Relaxed surfaces of Al13Ta2Hf2SiNa (P4/nmm)

Miller indices refer to the conventional cell with roughly a = 3.9 Å, c = 42.3 Å. A slab's termination, or an adsorbate's site, needn't be the most stable one. Unless it was free, the lattice is the bulk crystal's, which may come from another functional.

A (001) slab (26 Al, 4 Hf, 2 Na, 2 Si and 4 Ta atoms), relaxed in r2SCAN:
38
Lattice="3.8898 0 0 0 3.8898 0 0 0 55.2247" pbc="T T F"
Na 0.972 0.972 7.536
Si 2.917 2.917 8.641
Al 2.917 0.972 10.294
Al 0.972 2.917 10.294
Hf 0.972 0.972 12.47
Al 2.917 2.917 12.574
Al 2.917 0.972 14.705
Al 0.972 2.917 14.705
Al 0.972 0.972 16.841
Ta 2.917 2.917 16.817
Al 2.917 0.972 18.947
Al 0.972 2.917 18.947
Hf 0.972 0.972 21.157
Al 2.917 2.917 21.154
Al 2.917 0.972 23.367
Al 0.972 2.917 23.367
Al 0.972 0.972 25.457
Ta 2.917 2.917 25.498
Al 2.917 0.972 27.612
Al 0.972 2.917 27.612
Ta 0.972 0.972 29.727
Al 2.917 2.917 29.768
Al 2.917 0.972 31.858
Al 0.972 2.917 31.858
Al 0.972 0.972 34.071
Hf 2.917 2.917 34.068
Al 2.917 0.972 36.278
Al 0.972 2.917 36.278
Ta 0.972 0.972 38.408
Al 2.917 2.917 38.383
Al 2.917 0.972 40.52
Al 0.972 2.917 40.52
Al 0.972 0.972 42.65
Hf 2.917 2.917 42.755
Al 2.917 0.972 44.931
Al 0.972 2.917 44.931
Si 0.972 0.972 46.584
Na 2.917 2.917 47.689

A (113) slab (104 Al, 16 Hf, 8 Na, 8 Si and 16 Ta atoms), relaxed in r2SCAN:
152
Lattice="5.501 0 0 2.7505 43.0929 0 0 0 25.4368" pbc="T T F"
Al 5.501 12.859 6.869
Si 5.501 15.157 7.552
Al 5.501 0.772 7.721
Hf 2.75 14.007 7.699
Al 2.75 30.689 7.825
Al 1.37 7.43 7.858
Al 4.131 7.43 7.858
Al 4.113 37.366 7.948
Al 6.889 37.366 7.948
Ta 2.75 0.742 7.987
Al 4.172 24.062 7.976
Al 6.83 24.062 7.976
Ta 5.501 30.653 8.095
Na 2.75 18.68 8.211
Hf 5.501 5.018 8.636
Al 2.75 5.163 8.566
Al 1.453 11.516 8.556
Al 4.048 11.516 8.556
Na 5.501 21.227 8.633
Si 2.75 22.103 8.622
Hf 2.75 34.943 8.726
Al 5.501 35.118 8.654
Al 4.195 41.587 8.753
Al 6.807 41.587 8.753
Al 4.162 28.413 8.866
Al 6.839 28.413 8.866
Al 2.75 26.051 9.289
Al 5.501 9.299 9.352
Al 1.439 15.876 9.419
Al 4.062 15.876 9.419
Al 2.75 39.295 9.407
Al 1.38 2.562 9.469
Al 4.121 2.562 9.469
Ta 2.75 9.216 9.527
Al 4.132 32.477 9.562
Al 6.87 32.477 9.562
Ta 5.501 39.157 9.601
Hf 5.501 25.89 9.684
Hf 5.501 13.54 10.189
Al 2.75 13.384 10.348
Al 1.351 6.891 10.463
Al 4.15 6.891 10.463
Al 4.101 36.827 10.55
Al 6.901 36.827 10.55
Ta 5.501 0.217 10.552
Al 2.75 0.275 10.567
Al 4.113 23.48 10.597
Al 6.889 23.48 10.597
Ta 2.75 30.132 10.659
Al 5.501 30.173 10.67
Si 2.75 17.395 10.934
Na 5.501 18.396 11.234
Al 5.501 4.444 11.304
Al 1.367 11.082 11.257
Al 4.133 11.082 11.257
Hf 2.75 4.469 11.353
Na 2.75 20.501 11.425
Al 2.75 34.37 11.391
Hf 5.501 34.397 11.435
Al 4.116 40.995 11.392
Al 6.885 40.995 11.392
Al 4.115 27.801 11.5
Al 6.887 27.801 11.5
Si 5.501 21.591 11.65
Ta 5.501 8.745 12.143
Al 1.382 15.363 12.092
Al 4.119 15.363 12.092
Al 1.37 2.058 12.219
Al 4.131 2.058 12.219
Al 2.75 8.714 12.153
Al 5.501 38.623 12.243
Ta 2.75 38.661 12.234
Hf 2.75 25.336 12.3
Al 4.122 31.978 12.308
Al 6.88 31.978 12.308
Al 5.501 25.417 12.442
Al 5.501 12.936 12.994
Al 1.379 6.375 13.129
Al 4.122 6.375 13.129
Hf 2.75 13.017 13.137
Al 4.131 36.295 13.218
Al 6.871 36.295 13.218
Al 2.75 42.823 13.194
Ta 5.501 42.785 13.203
Al 4.119 22.99 13.345
Al 6.883 22.99 13.345
Al 2.75 29.639 13.284
Ta 5.501 29.608 13.294
Si 5.501 16.762 13.787
Al 1.386 10.552 13.937
Al 4.115 10.552 13.937
Al 2.75 3.983 14.045
Hf 5.501 3.956 14.002
Na 2.75 17.851 14.012
Al 4.135 40.45 14.045
Al 6.867 40.45 14.045
Hf 2.75 33.884 14.084
Al 5.501 33.909 14.133
Na 5.501 19.956 14.203
Al 4.133 27.271 14.18
Al 6.868 27.271 14.18
Si 2.75 20.958 14.503
Ta 2.75 8.221 14.778
Al 5.501 8.18 14.767
Al 1.388 14.873 14.839
Al 4.113 14.873 14.839
Al 1.4 1.526 14.887
Al 4.101 1.526 14.887
Al 2.75 38.078 14.87
Ta 5.501 38.136 14.885
Al 4.15 31.462 14.973
Al 6.852 31.462 14.973
Al 2.75 24.969 15.088
Hf 5.501 24.813 15.248
Hf 5.501 12.463 15.753
Ta 2.75 42.289 15.836
Al 1.369 5.876 15.874
Al 4.132 5.876 15.874
Ta 2.75 29.137 15.91
Al 1.439 22.477 16.018
Al 4.062 22.477 16.018
Al 4.121 35.791 15.968
Al 6.881 35.791 15.968
Al 5.501 42.151 16.03
Al 2.75 12.302 16.148
Al 5.501 29.054 16.085
Al 1.339 9.939 16.571
Al 4.162 9.939 16.571
Hf 2.75 3.41 16.711
Al 4.056 39.859 16.683
Al 6.946 39.859 16.683
Al 5.501 3.235 16.783
Si 2.75 16.25 16.815
Na 5.501 17.126 16.804
Hf 5.501 33.335 16.801
Al 4.048 26.837 16.88
Al 6.954 26.837 16.88
Al 2.75 33.19 16.871
Na 2.75 19.673 17.225
Ta 5.501 7.7 17.342
Ta 2.75 37.611 17.45
Al 1.388 0.987 17.489
Al 4.113 0.987 17.489
Al 1.329 14.291 17.461
Al 4.172 14.291 17.461
Al 2.75 7.664 17.611
Al 4.131 30.923 17.579
Al 6.871 30.923 17.579
Hf 2.75 24.346 17.738
Al 5.501 37.581 17.716
Si 5.501 23.196 17.885
Al 5.501 25.494 18.568

A (100) slab (78 Al, 12 Hf, 6 Na, 6 Si and 12 Ta atoms), relaxed in r2SCAN:
114
Lattice="3.8898 0 0 0 42.2956 0 0 0 24.7245" pbc="T T F"
Na 0.972 22.067 7.135
Al 0.972 5.757 7.218
Si 0.972 18.871 7.23
Al 0.972 14.778 7.34
Al 2.917 3.927 7.389
Al 2.917 8.834 7.384
Al 2.917 12.856 7.392
Al 2.917 17.326 7.383
Al 2.917 25.303 7.383
Ta 0.972 10.88 7.541
Hf 0.972 27.419 7.461
Ta 0.972 1.966 7.627
Al 2.917 29.552 7.628
Hf 0.972 35.785 7.582
Al 2.917 37.957 7.629
Al 0.972 39.975 7.649
Al 2.917 42.22 7.61
Al 0.972 31.549 7.723
Al 2.917 33.621 7.692
Hf 2.917 6.404 9.143
Si 2.917 23.44 9.092
Al 0.972 8.676 9.229
Na 2.917 20.082 9.241
Hf 2.917 15.168 9.301
Al 0.972 17.392 9.319
Al 0.972 25.125 9.304
Al 0.972 4.14 9.377
Al 2.917 10.818 9.37
Al 0.972 12.936 9.375
Al 2.917 2.046 9.464
Al 2.917 27.299 9.452
Al 0.972 42.195 9.478
Al 0.972 29.428 9.577
Al 0.972 33.639 9.619
Al 2.917 35.804 9.577
Al 0.972 37.963 9.57
Ta 2.917 40.087 9.56
Ta 2.917 31.535 9.669
Al 0.972 6.491 11.15
Al 2.917 8.654 11.195
Na 0.972 22.227 11.244
Al 2.917 4.264 11.267
Ta 0.972 10.808 11.274
Al 2.917 12.974 11.289
Al 0.972 15.155 11.286
Al 2.917 17.336 11.327
Al 2.917 24.928 11.34
Ta 0.972 2.109 11.366
Si 0.972 19.004 11.389
Hf 0.972 27.122 11.449
Al 2.917 42.269 11.414
Al 2.917 29.357 11.517
Al 2.917 37.998 11.526
Al 0.972 40.093 11.453
Al 0.972 31.515 11.551
Al 2.917 33.644 11.583
Hf 0.972 35.823 11.585
Hf 2.917 6.472 13.139
Al 0.972 8.651 13.142
Al 0.972 4.298 13.199
Al 2.917 10.781 13.173
Al 0.972 12.938 13.208
Al 0.972 0.026 13.31
Al 2.917 2.202 13.271
Hf 2.917 15.174 13.276
Si 2.917 23.292 13.336
Al 0.972 17.368 13.385
Al 0.972 24.959 13.397
Al 2.917 27.14 13.439
Al 0.972 29.321 13.436
Ta 2.917 40.186 13.358
Na 2.917 20.068 13.481
Ta 2.917 31.487 13.451
Al 0.972 33.641 13.529
Al 0.972 38.031 13.458
Al 2.917 35.805 13.574
Al 0.972 6.491 15.148
Al 2.917 8.656 15.106
Ta 0.972 10.761 15.056
Al 2.917 12.868 15.148
Al 2.917 0.101 15.246
Ta 0.972 2.208 15.164
Al 2.917 4.333 15.154
Al 0.972 14.996 15.272
Al 2.917 29.359 15.349
Al 2.917 38.155 15.348
Al 0.972 40.249 15.26
Al 2.917 17.17 15.42
Al 2.917 24.904 15.405
Hf 0.972 27.128 15.424
Al 0.972 31.477 15.354
Na 0.972 22.214 15.484
Al 2.917 33.619 15.496
Si 0.972 18.855 15.632
Hf 0.972 35.892 15.581
Al 0.972 8.674 17.032
Al 2.917 10.746 17.001
Al 0.972 0.076 17.114
Al 2.917 2.321 17.076
Al 0.972 4.338 17.095
Hf 2.917 6.511 17.143
Al 0.972 12.743 17.096
Ta 2.917 40.329 17.098
Ta 2.917 31.416 17.183
Hf 2.917 14.876 17.264
Al 0.972 16.993 17.342
Al 0.972 24.969 17.341
Al 0.972 29.439 17.333
Al 0.972 33.462 17.34
Al 0.972 38.368 17.335
Al 2.917 27.518 17.385
Si 2.917 23.424 17.494
Al 2.917 36.539 17.507
Na 2.917 20.229 17.59

A (112) slab (104 Al, 16 Hf, 8 Na, 8 Si and 16 Ta atoms), relaxed in r2SCAN:
152
Lattice="5.501 0 0 0 42.6518 0 0 0 25.9682" pbc="T T F"
Al 5.479 13.326 7.445
Al 2.781 31.018 7.51
Al 0.041 34.239 7.63
Ta 0.033 31.143 7.773
Si 5.48 15.659 8.001
Al 1.351 24.522 8.013
Al 4.195 24.521 8.014
Al 1.926 41.661 7.963
Al 4.106 3.341 8.217
Al 1.384 3.368 8.232
Hf 2.728 14.516 8.209
Hf 2.803 35.206 8.179
Al 2.86 39.186 8.435
Na 2.764 19.189 8.479
Al 1.37 7.9 8.727
Al 4.088 7.898 8.727
Al 1.364 28.886 8.672
Al 4.194 28.887 8.673
Na 0.021 21.725 8.82
Si 2.772 22.598 8.759
Ta 0.122 39.63 8.802
Al 5.496 1.081 9.017
Al 1.426 12.066 9.197
Al 4.03 12.067 9.197
Al 2.775 26.558 9.243
Ta 2.725 1.192 9.309
Al 2.73 5.547 9.285
Al 1.47 32.885 9.301
Al 4.111 32.885 9.306
Hf 5.48 5.493 9.6
Hf 0.024 26.427 9.635
Al 4.198 37.337 9.707
Al 1.428 37.35 9.677
Al 1.42 16.473 9.83
Al 4.042 16.468 9.832
Al 5.479 9.859 10.067
Al 4.07 41.534 10.119
Ta 2.728 9.826 10.291
Al 0.03 30.691 10.396
Ta 2.78 30.682 10.4
Al 1.292 41.555 10.441
Hf 5.481 14.179 10.72
Al 1.407 24.068 10.668
Al 4.134 24.07 10.668
Hf 0.043 34.987 10.735
Al 1.338 3.117 10.844
Al 4.101 3.124 10.841
Al 2.73 14.031 10.886
Al 2.792 35.011 10.866
Al 1.342 7.528 11.324
Al 4.108 7.526 11.324
Si 2.736 18.061 11.271
Al 1.411 28.409 11.362
Al 4.141 28.408 11.362
Al 0.008 39.224 11.39
Ta 2.755 39.269 11.359
Na 5.491 19.065 11.528
Na 2.762 21.154 11.638
Si 0.016 22.24 11.813
Al 2.736 0.87 11.939
Ta 5.484 0.857 11.905
Al 1.343 11.778 11.904
Al 4.111 11.778 11.905
Al 1.401 32.639 11.977
Al 4.16 32.64 11.978
Hf 2.772 26.004 12.277
Al 5.473 5.146 12.394
Hf 2.724 5.166 12.372
Al 0.021 26.095 12.416
Al 1.402 37.005 12.431
Al 4.146 37 12.438
Al 1.362 16.094 12.527
Al 4.102 16.094 12.527
Al 2.724 9.467 12.924
Ta 5.474 9.493 12.914
Al 4.123 41.239 12.887
Al 2.777 30.347 13.044
Ta 0.027 30.321 13.055
Al 1.378 41.227 13.082
Al 1.399 23.719 13.441
Al 4.139 23.72 13.442
Al 1.355 2.814 13.53
Al 4.099 2.809 13.537
Al 5.48 13.719 13.553
Hf 2.777 34.648 13.596
Al 0.028 34.668 13.574
Hf 2.729 13.81 13.691
Al 1.341 7.173 13.99
Al 4.1 7.175 13.991
Al 2.765 38.944 14.029
Al 1.39 28.036 14.063
Al 4.158 28.036 14.064
Ta 0.017 38.956 14.063
Si 5.485 17.574 14.156
Na 2.739 18.659 14.33
Na 0.01 20.749 14.44
Ta 2.746 0.545 14.609
Al 5.493 0.59 14.578
Al 1.36 11.405 14.606
Al 4.09 11.405 14.606
Al 1.393 32.288 14.645
Al 4.159 32.286 14.644
Si 2.765 21.753 14.697
Al 2.709 4.803 15.102
Al 2.771 25.783 15.082
Al 1.4 36.69 15.127
Al 4.163 36.697 15.124
Hf 5.458 4.826 15.234
Hf 0.02 25.635 15.248
Al 1.367 15.744 15.301
Al 4.094 15.746 15.3
Al 4.209 40.91 15.527
Ta 2.721 9.132 15.569
Al 5.471 9.122 15.572
Ta 2.773 29.988 15.677
Al 1.431 40.932 15.849
Al 0.022 29.954 15.901
Al 1.459 23.346 16.136
Al 4.081 23.341 16.138
Al 1.303 2.477 16.261
Al 4.073 2.464 16.291
Hf 5.477 13.386 16.333
Hf 0.021 34.32 16.368
Al 1.39 6.929 16.662
Al 4.031 6.929 16.667
Al 2.726 13.256 16.726
Al 2.771 34.267 16.683
Ta 2.775 38.621 16.659
Al 1.47 27.747 16.771
Al 4.074 27.747 16.771
Al 0.005 38.733 16.951
Na 5.48 18.089 17.149
Ta 5.379 0.184 17.167
Si 2.729 17.216 17.209
Al 1.413 31.915 17.241
Al 4.131 31.914 17.241
Al 1.307 10.927 17.295
Al 4.137 10.928 17.296
Al 2.641 0.628 17.533
Na 2.737 20.625 17.49
Al 4.117 36.445 17.736
Hf 2.698 4.608 17.789
Hf 2.773 25.298 17.76
Al 1.395 36.473 17.751
Al 1.306 15.292 17.955
Al 4.15 15.292 17.955
Si 0.021 24.155 17.968
Al 3.575 40.804 18.005
Ta 5.468 8.671 18.195
Al 5.46 5.575 18.339
Al 2.72 8.796 18.458
Al 0.022 26.487 18.523

A (113) slab (104 Al, 16 Hf, 8 Na, 8 Si and 16 Ta atoms), relaxed in r2SCAN with the first 58 atoms held:
152
Lattice="5.501 0 0 2.7505 43.0929 0 0 0 25.7984" pbc="T T F"
Al 2.75 9.789 10.914
Ta 5.501 9.809 10.918
Al 1.375 3.115 11.013
Al 4.126 3.115 11.013
Ta 2.75 39.7 11.144
Al 5.501 39.659 11.136
Al 4.126 33.003 11.239
Al 6.876 33.003 11.239
Hf 2.75 26.383 11.349
Al 5.501 26.485 11.369
Al 5.501 13.974 11.73
Hf 2.75 14.077 11.75
Al 1.375 7.457 11.86
Al 4.126 7.457 11.86
Ta 2.75 0.76 11.954
Al 5.501 0.8 11.962
Al 4.126 37.344 12.086
Al 6.876 37.344 12.086
Al 2.75 30.67 12.185
Ta 5.501 30.65 12.181
Al 4.126 23.983 12.282
Al 6.876 23.983 12.282
Si 5.501 17.827 12.482
Al 1.375 11.623 12.673
Al 4.126 11.623 12.673
Na 2.75 18.95 12.701
Al 2.75 5.03 12.788
Hf 5.501 5.022 12.786
Al 4.126 41.513 12.899
Al 6.876 41.513 12.899
Hf 2.75 34.911 13.012
Al 5.501 34.903 13.011
Na 5.501 20.983 13.097
Al 4.126 28.31 13.126
Al 6.876 28.31 13.126
Si 2.75 22.106 13.317
Al 1.375 15.95 13.517
Al 4.126 15.95 13.517
Ta 2.75 9.283 13.617
Al 5.501 9.263 13.613
Al 1.375 2.588 13.712
Al 4.126 2.588 13.712
Al 2.75 39.133 13.836
Ta 5.501 39.173 13.844
Al 4.126 32.476 13.939
Al 6.876 32.476 13.939
Hf 5.501 25.856 14.048
Al 2.75 25.958 14.068
Al 2.75 13.448 14.43
Hf 5.501 13.55 14.45
Al 1.375 6.93 14.559
Al 4.126 6.93 14.559
Ta 5.501 0.233 14.654
Al 2.75 0.273 14.662
Al 4.126 36.818 14.786
Al 6.876 36.818 14.786
Ta 2.75 30.123 14.881
Al 5.501 30.144 14.885
Na 5.504 23.707 6.938
Al 5.475 35.571 7.376
Si 2.755 24.996 7.565
Hf 2.718 35.987 7.642
Al 4.151 29.435 7.846
Al 6.84 29.434 7.847
Al 3.458 42.211 7.891
Al 5.5 10.28 8.109
Al 1.323 16.69 8.106
Al 4.181 16.691 8.107
Al 2.67 39.667 8.187
Al 1.342 3.527 8.437
Al 4.121 3.504 8.422
Ta 2.75 10.311 8.373
Al 2.746 27.312 8.498
Hf 5.496 26.922 8.639
Al 4.027 33.549 8.553
Al 6.938 33.546 8.557
Ta 5.394 40.183 8.593
Al 2.752 14.379 8.815
Al 2.727 1.189 9.073
Hf 5.502 14.488 9.073
Al 1.411 8.031 9.174
Al 4.088 8.03 9.174
Ta 5.497 1.273 9.359
Si 2.751 18.3 9.37
Al 5.495 31.306 9.35
Al 4.113 37.842 9.375
Al 6.797 37.828 9.395
Ta 2.744 31.174 9.523
Al 4.163 24.561 9.622
Al 6.839 24.563 9.62
Al 5.498 5.654 9.689
Na 5.502 19.442 9.769
Al 1.385 12.118 9.903
Al 4.116 12.118 9.903
Hf 2.748 5.518 10.008
Al 6.916 42.015 10.097
Na 2.751 21.539 10.156
Al 2.735 35.421 10.316
Hf 5.485 35.418 10.326
Al 4.202 42.026 10.325
Si 5.502 22.588 10.456
Al 4.142 28.85 10.46
Al 6.855 28.849 10.46
Al 1.385 16.434 10.783
Al 4.116 16.433 10.783
Al 4.135 23.5 15.015
Al 6.866 23.499 15.016
Al 1.397 11.084 15.339
Al 4.11 11.083 15.338
Si 2.749 17.345 15.342
Hf 2.767 4.515 15.473
Al 5.517 4.512 15.483
Al 6.8 41 15.473
Na 5.5 18.394 15.642
Al 4.086 41.011 15.701
Hf 5.503 34.415 15.791
Al 4.135 27.815 15.895
Al 6.866 27.815 15.895
Na 2.75 20.491 16.029
Al 2.753 34.279 16.109
Al 1.412 15.37 16.178
Al 4.088 15.372 16.176
Ta 5.507 8.759 16.275
Al 1.454 2.105 16.403
Al 4.138 2.091 16.424
Al 2.756 8.626 16.448
Si 5.5 21.633 16.429
Ta 2.755 38.66 16.44
Al 4.164 31.903 16.624
Al 6.84 31.902 16.625
Hf 2.75 25.444 16.725
Al 5.524 38.744 16.726
Al 5.5 25.554 16.984
Al 1.314 6.387 17.242
Al 4.224 6.384 17.245
Hf 2.756 13.011 17.16
Ta 5.608 42.842 17.206
Al 5.506 12.62 17.301
Ta 5.502 29.622 17.425
Al 4.13 36.429 17.376
Al 6.91 36.406 17.362
Al 0.081 0.266 17.611
Al 4.071 23.242 17.692
Al 6.929 23.243 17.692
Al 2.751 29.653 17.69
Al 7.544 40.815 17.907
Al 1.411 10.499 17.952
Al 4.1 10.498 17.952
Hf 5.534 3.946 18.156
Si 5.497 14.937 18.234
Al 2.777 4.362 18.423
Na 2.747 16.226 18.861

A (112) slab (104 Al, 16 Hf, 8 Na, 8 Si and 16 Ta atoms), relaxed in r2SCAN with the first 62 atoms held:
152
Lattice="5.501 0 0 0 42.6518 0 0 0 25.446" pbc="T T F"
Al 1.375 24.054 10.75
Al 4.126 24.054 10.75
Al 1.375 3.147 10.804
Al 4.126 3.147 10.804
Al 2.75 14.03 10.833
Hf 0 14.134 10.846
Hf 0 35.006 10.787
Al 2.75 34.998 10.786
Si 2.75 17.922 11.339
Al 1.375 28.425 11.318
Al 4.126 28.425 11.318
Al 0 39.271 11.342
Ta 2.75 39.313 11.348
Al 1.375 7.534 11.375
Al 4.126 7.534 11.375
Na 0 19.058 11.487
Na 2.75 21.111 11.754
Ta 0 0.856 11.893
Al 2.75 0.897 11.899
Al 1.375 11.743 11.922
Al 4.126 11.743 11.922
Si 0 22.246 11.902
Al 1.375 32.635 11.866
Al 4.126 32.635 11.866
Hf 2.75 26.035 12.394
Al 0 26.138 12.408
Al 1.375 37.021 12.436
Al 4.126 37.021 12.436
Al 0 5.171 12.454
Hf 2.75 5.162 12.453
Al 1.375 16.115 12.491
Al 4.126 16.115 12.491
Al 2.75 9.447 13.011
Ta 0 9.467 13.013
Ta 0 30.346 12.955
Al 2.75 30.367 12.958
Al 1.375 41.233 12.984
Al 4.126 41.233 12.984
Al 1.375 2.793 13.532
Al 4.126 2.793 13.532
Al 1.375 23.699 13.477
Al 4.126 23.699 13.477
Al 0 34.643 13.514
Hf 2.75 34.652 13.515
Al 0 13.676 13.56
Hf 2.75 13.779 13.574
Al 1.375 28.071 14.046
Al 4.126 28.071 14.046
Al 1.375 7.179 14.102
Al 4.126 7.179 14.102
Si 0 17.567 14.067
Al 2.75 38.917 14.07
Ta 0 38.958 14.075
Na 2.75 18.703 14.214
Na 0 20.756 14.481
Al 0 0.542 14.626
Ta 2.75 0.501 14.621
Al 1.375 11.388 14.65
Al 4.126 11.388 14.65
Si 2.75 21.892 14.629
Al 1.375 32.28 14.593
Al 4.126 32.28 14.593
Al 2.75 31.011 7.448
Al 2.75 10.109 7.507
Ta 0 31.07 7.714
Al 1.383 41.813 7.74
Al 4.118 41.813 7.74
Ta 0 10.139 7.762
Al 0 34.736 7.788
Al 0 14.004 7.925
Al 1.324 24.449 8.115
Al 4.177 24.449 8.115
Hf 2.75 35.303 8.093
Al 1.395 3.438 8.192
Al 4.106 3.438 8.192
Hf 2.75 14.412 8.158
Na 2.75 19.164 8.341
Si 0 18.116 8.486
Al 2.75 39.459 8.475
Al 1.339 28.861 8.635
Al 4.162 28.861 8.635
Al 1.346 7.955 8.701
Al 4.155 7.955 8.701
Na 0 21.366 8.727
Ta 0 39.687 8.763
Si 2.75 22.565 8.913
Al 0 1.221 9.04
Al 1.407 32.927 9.144
Al 4.094 32.927 9.144
Ta 2.75 1.155 9.172
Al 1.397 12.039 9.161
Al 4.104 12.039 9.161
Al 2.75 5.597 9.344
Al 2.75 26.533 9.287
Hf 0 26.405 9.646
Al 1.381 37.395 9.645
Al 4.12 37.395 9.645
Hf 0 5.494 9.668
Al 1.388 16.468 9.667
Al 4.113 16.468 9.667
Al 0 30.721 10.315
Ta 2.75 30.693 10.323
Al 1.372 41.562 10.334
Al 4.129 41.562 10.334
Al 0 9.817 10.367
Ta 2.75 9.81 10.377
Al 2.75 25.814 15.134
Al 1.375 36.689 15.112
Al 4.126 36.689 15.112
Hf 0 4.825 15.182
Al 2.75 4.805 15.173
Al 1.392 15.73 15.232
Al 4.109 15.73 15.232
Hf 0 25.687 15.26
Ta 2.75 30.021 15.626
Ta 2.75 9.115 15.698
Al 0 29.989 15.821
Al 1.378 40.899 15.794
Al 4.123 40.899 15.794
Al 0 9.015 15.883
Al 1.432 23.399 16.178
Al 4.069 23.399 16.178
Al 1.378 2.423 16.303
Al 4.123 2.423 16.303
Hf 0 13.376 16.349
Hf 0 34.33 16.317
Al 2.75 34.285 16.6
Al 2.75 13.32 16.651
Ta 2.75 38.591 16.662
Al 1.46 6.818 16.814
Al 4.041 6.818 16.814
Al 1.446 27.81 16.764
Al 4.055 27.81 16.764
Al 0 38.733 16.918
Si 2.75 17.24 17.085
Na 0 18.099 17.052
Ta 0 0.205 17.197
Al 1.392 10.996 17.241
Al 4.109 10.996 17.241
Al 1.392 31.933 17.194
Al 4.109 31.933 17.194
Na 2.75 20.592 17.376
Al 2.75 0.299 17.453
Al 1.382 36.455 17.734
Al 4.119 36.455 17.734
Hf 2.75 25.36 17.797
Hf 2.75 4.463 17.874
Al 1.333 15.331 17.898
Al 4.168 15.331 17.898
Si 0 24.242 18.008
Al 0 4.867 18.114
Al 0 26.58 18.541
